Relaxed point defects in Ta3Si (P42/n)

Each is one defect in a periodic cell, named by the atoms that it adds and removes. Nearby atoms may have rearranged, and its site needn't be the most stable one. Unless it was free, the lattice is the bulk crystal's, which may come from another functional.

Cr in place of one Si atom (CrSi15Ta48), relaxed in r2SCAN:
64
Lattice="0 0 10.3873 0 -10.1682 -5.1936 10.1682 0 5.1936" pbc="T T T"
Ta 2.635 -9.072 -2.693
Cr 0.497 -7.784 -2.609
Ta 5.453 -9.55 -1.234
Si 2.84 -9.72 -0.153
Si 2.243 -5.532 -0.136
Ta 1.03 -7.829 0.059
Ta 4.018 -7.44 0.113
Ta 3.415 -3.547 1.146
Ta 0.37 -4.437 1.233
Ta 1.674 -1.516 1.164
Ta 9.549 -9.784 1.395
Ta 5.697 -5.453 1.369
Ta 6.563 -8.526 1.454
Ta 8.607 -6.788 1.472
Si 5.533 -2.833 2.443
Ta 2.758 -9.115 2.469
Ta 2.35 -6.134 2.483
Si 0.469 -7.94 2.725
Ta 7.788 -4.022 2.723
Si 4.623 -7.307 2.764
Ta 3.547 -1.676 3.741
Ta 4.436 -4.704 3.826
Ta 1.508 -3.422 3.76
Ta 0.633 -0.403 3.837
Ta 5.451 -9.525 3.977
Ta 8.539 -8.62 4.019
Ta 9.803 -5.694 3.951
Ta 6.755 -6.584 4.056
Si 2.844 -9.71 5.042
Si 2.23 -5.546 5.04
Ta 6.14 -2.737 5.068
Ta 9.119 -2.343 5.071
Ta 1.047 -7.815 5.269
Ta 4.026 -7.436 5.327
Si 7.942 -4.613 5.358
Si 7.324 -0.457 5.354
Ta 3.412 -3.573 6.347
Ta 1.674 -1.541 6.345
Ta 4.706 -0.657 6.415
Ta 9.547 -9.819 6.55
Ta 0.355 -4.523 6.462
Ta 6.628 -8.496 6.644
Ta 8.667 -6.742 6.637
Ta 5.741 -5.46 6.571
Si 5.545 -2.856 7.634
Si 9.705 -2.24 7.639
Ta 2.387 -6.14 7.71
Si 4.642 -7.348 7.941
Ta 7.815 -4.026 7.935
Ta 7.432 -1.057 7.93
Ta 1.544 -3.415 8.942
Ta 3.577 -1.667 8.94
Ta 4.47 -4.709 9.034
Ta 0.648 -0.38 9.019
Ta 8.499 -8.658 9.226
Ta 6.755 -6.617 9.236
Ta 9.782 -5.73 9.158
Ta 6.145 -2.72 10.27
Ta 9.106 -2.374 10.271
Si 7.335 -0.445 10.535
Si 7.925 -4.642 10.557
Ta 4.711 -0.613 11.631
Si 9.718 -2.26 12.832
Ta 7.453 -1.056 13.1
